Relaxed structures: P6222 NbGe2(0001) on I-42d CuPN2(100)

3 cells of NbGe2(0001) on 2 of CuPN2(100), with [01-10] along [011]; the film is strained by +3.7% and +3.1% in the plane and −1.4% along its normal. The learned potential PET-MAD placed the film on the substrate, for up to three pairs of terminations. DFT then relaxed up to 6 Å on each side of the interface, with the rest of the substrate held and the rest of the film rigid, and the same atoms of each slab alone.

The interface (32 Cu, 36 Ge, 64 N, 18 Nb and 32 P atoms), relaxed in r2SCAN+rVV10:
182
Lattice="4.4501 7.6672 0 -4.45 7.6672 0 0 0 44.8" pbc="T T F"
P 0.564 3.765 7.077
P 0.564 11.432 7.077
N -0.601 2.812 7.701
Cu -0.632 8.522 7.711
Cu 3.818 8.522 7.711
N -0.601 10.479 7.701
N 0.882 5.031 8.116
N -2.887 8.45 8.098
N 1.563 8.45 8.098
N 0.882 12.699 8.116
Cu -1.947 3.93 8.434
Cu -1.947 11.597 8.434
N -1.035 6.768 8.608
N 3.415 6.768 8.608
Cu 0.781 2.259 9.062
Cu 0.781 9.926 9.062
P 0.062 5.788 9.297
P -2.238 7.639 9.322
P 2.212 7.639 9.322
P 0.062 13.455 9.297
N -3.289 6.663 10.177
N 1.161 6.663 10.177
N -0.732 4.751 10.336
N -0.732 12.418 10.336
N -1.463 8.616 10.447
N 2.987 8.616 10.447
N 1.139 2.889 10.824
N 1.139 10.556 10.824
Cu 0.006 0.046 11.489
P -0.001 3.833 11.481
Cu -2.168 5.669 11.507
Cu 2.282 5.669 11.507
Cu 0.006 7.713 11.489
P -2.194 9.585 11.503
P 2.256 9.585 11.503
P -0.001 11.5 11.481
N -1.103 2.889 12.281
N -1.103 10.556 12.281
N 0.736 4.792 12.617
N -2.961 8.626 12.617
N 1.489 8.626 12.617
N 0.736 12.459 12.617
N -1.112 6.709 12.994
N 3.337 6.709 12.994
Cu 0 1.917 13.73
Cu -2.225 3.834 13.73
Cu 2.225 3.834 13.73
P 0 5.75 13.73
P -2.225 7.667 13.73
P 2.225 7.667 13.73
Cu 0 9.584 13.73
P 0 13.418 13.73
N -3.338 6.709 14.466
N 1.112 6.709 14.466
N -0.736 4.792 14.843
N -1.489 8.626 14.843
N 2.961 8.626 14.843
N -0.736 12.459 14.843
N 1.113 2.875 15.219
N 1.112 10.542 15.219
Cu 0 0 15.955
P 0 3.834 15.955
Cu -2.225 5.75 15.955
Cu 2.225 5.75 15.955
Cu 0 7.667 15.955
P -2.225 9.584 15.955
P 2.225 9.584 15.955
P 0 11.501 15.955
N -1.113 2.875 16.691
N -1.113 10.542 16.691
N 0.736 4.792 17.068
N -2.961 8.626 17.068
N 1.489 8.626 17.068
N 0.736 12.459 17.068
N -1.112 6.709 17.444
N 3.337 6.709 17.444
Cu 0 1.917 18.18
Cu -2.225 3.834 18.18
Cu 2.225 3.834 18.18
P 0 5.75 18.18
P -2.225 7.667 18.18
P 2.225 7.667 18.18
Cu 0 9.584 18.18
P 0 13.418 18.18
N -3.338 6.709 18.916
N 1.112 6.709 18.916
N -0.736 4.792 19.293
N -1.489 8.626 19.293
N 2.961 8.626 19.293
N -0.736 12.459 19.293
N 1.121 10.544 19.642
N 1.117 2.893 19.662
Cu -4.421 7.713 20.341
P -0.004 3.835 20.429
Cu -2.249 5.704 20.414
Cu 2.175 5.709 20.381
Cu 0.026 7.711 20.375
P -2.227 9.594 20.407
P 2.236 9.611 20.413
P -0.003 11.482 20.406
N -1.102 2.881 21.183
N -1.104 10.518 21.158
N -3.008 8.641 21.491
N 1.467 8.664 21.504
N 0.745 12.42 21.491
N 0.759 4.77 21.563
N 3.352 6.726 21.709
N -1.105 6.753 21.773
P 2.272 7.653 22.543
P -0.031 13.425 22.518
P -0.006 5.845 22.613
P -2.263 7.63 22.577
Cu 0.136 2.047 22.812
Cu -0.055 9.602 22.762
Cu 1.987 3.819 23.041
N -3.357 6.65 23.262
N 1.157 6.762 23.279
Cu -1.887 3.732 23.424
N 3.115 8.521 23.619
N -0.861 12.547 23.607
N -1.591 8.513 23.767
N -0.625 5.079 23.885
N 1.117 10.27 24.177
P -2.561 9.706 24.45
Cu -2.255 5.823 24.761
P 2.393 9.389 24.8
Nb -0.339 11.336 24.973
Cu 0.9 5.868 25.107
N 0.842 1.458 25.636
Ge -3.352 7.294 26.331
Ge 1.628 7.747 26.521
Ge -0.899 13.535 26.582
Ge -2.347 4.38 26.748
Nb -0.709 1.948 26.842
Ge 0.362 4.353 26.896
Nb -0.881 6.845 27.012
Ge -0.953 9.578 27.055
Ge 0.018 0.625 29.027
Ge -1.673 3.154 29.042
Ge 2.919 5.608 29.003
Ge 0.051 5.703 29.1
Nb -3.037 5.776 29.091
Ge -1.661 8.28 29.108
Nb 1.337 8.333 29.108
Ge -0.061 10.893 29.051
Nb 1.46 3.178 29.152
Ge 0.641 1.872 31.282
Nb -0.826 4.439 31.273
Ge 2.149 4.471 31.321
Ge -2.315 7.009 31.321
Ge 0.694 6.99 31.307
Nb 3.62 7.022 31.253
Nb -0.808 9.545 31.312
Ge 2.143 9.607 31.303
Ge 0.686 12.093 31.3
Nb -0.816 1.9 33.526
Ge -2.299 4.44 33.528
Ge 0.672 4.47 33.527
Ge -3.778 7.026 33.527
Nb -0.816 7.012 33.526
Ge 2.151 6.996 33.528
Ge -2.299 9.552 33.528
Ge 0.672 9.582 33.527
Nb -0.816 12.123 33.526
Ge -0.042 0.654 35.734
Ge -1.577 3.145 35.736
Nb 1.412 3.177 35.741
Nb -3.038 5.732 35.741
Ge 2.873 5.7 35.736
Ge -0.041 5.765 35.734
Ge -1.577 8.256 35.736
Nb 1.412 8.288 35.741
Ge -0.042 10.877 35.734
Nb -0.811 4.457 37.788
Nb 3.639 7.012 37.788
Nb -0.811 9.568 37.788
Ge 0.6 1.873 38
Ge 2.236 4.48 38
Ge -2.214 7.036 38
Ge 0.6 6.984 38
Ge 2.236 9.592 38
Ge 0.6 12.096 38

The strained slab of P6222 NbGe2(0001) alone (36 Ge and 18 Nb atoms), relaxed in r2SCAN+rVV10:
54
Lattice="4.4501 7.6672 0 -4.45 7.6672 0 0 0 25.6" pbc="T T F"
Ge 1.493 8.488 6.993
Ge 3.113 6.559 7.185
Ge -1.991 9.662 7.212
Ge 0.626 4.021 7.277
Ge -2.082 4.223 7.315
Ge -3.097 6.88 7.369
Nb -0.407 6.59 7.536
Nb -0.378 1.536 7.606
Nb -0.346 11.797 7.553
Ge -1.155 8.048 9.549
Ge -1.2 2.909 9.604
Ge 0.483 5.38 9.625
Ge 0.45 10.431 9.584
Ge -1.16 13.068 9.621
Ge -4.001 7.938 9.678
Nb 1.911 7.939 9.675
Nb -2.635 10.537 9.726
Nb -2.562 5.417 9.757
Nb -0.383 4.131 11.871
Ge 1.104 6.676 11.87
Ge -1.813 6.759 11.866
Ge -3.348 9.214 11.898
Nb -0.379 9.245 11.889
Ge 2.609 9.269 11.87
Ge 1.082 11.737 11.858
Ge -1.831 11.817 11.884
Nb -0.368 14.338 11.879
Nb -0.37 1.574 14.114
Ge -1.853 4.115 14.116
Ge 1.118 4.144 14.115
Ge -3.332 6.7 14.115
Nb -0.37 6.686 14.114
Ge 2.597 6.67 14.116
Ge -1.853 9.226 14.116
Ge 1.118 9.256 14.115
Nb -0.37 11.797 14.114
Ge -1.131 2.819 16.324
Nb -2.592 5.407 16.329
Ge 0.404 5.439 16.322
Ge -1.131 7.93 16.324
Ge -4.046 7.995 16.322
Nb 1.858 7.962 16.329
Nb -2.592 10.518 16.329
Ge 0.404 10.551 16.322
Ge -1.131 13.042 16.324
Nb -0.365 4.131 18.376
Nb -0.365 9.242 18.376
Nb -0.365 14.354 18.376
Ge -1.768 6.71 18.588
Ge 1.046 6.659 18.587
Ge -3.404 9.214 18.587
Ge 2.682 9.266 18.588
Ge -1.768 11.822 18.588
Ge 1.046 11.77 18.587
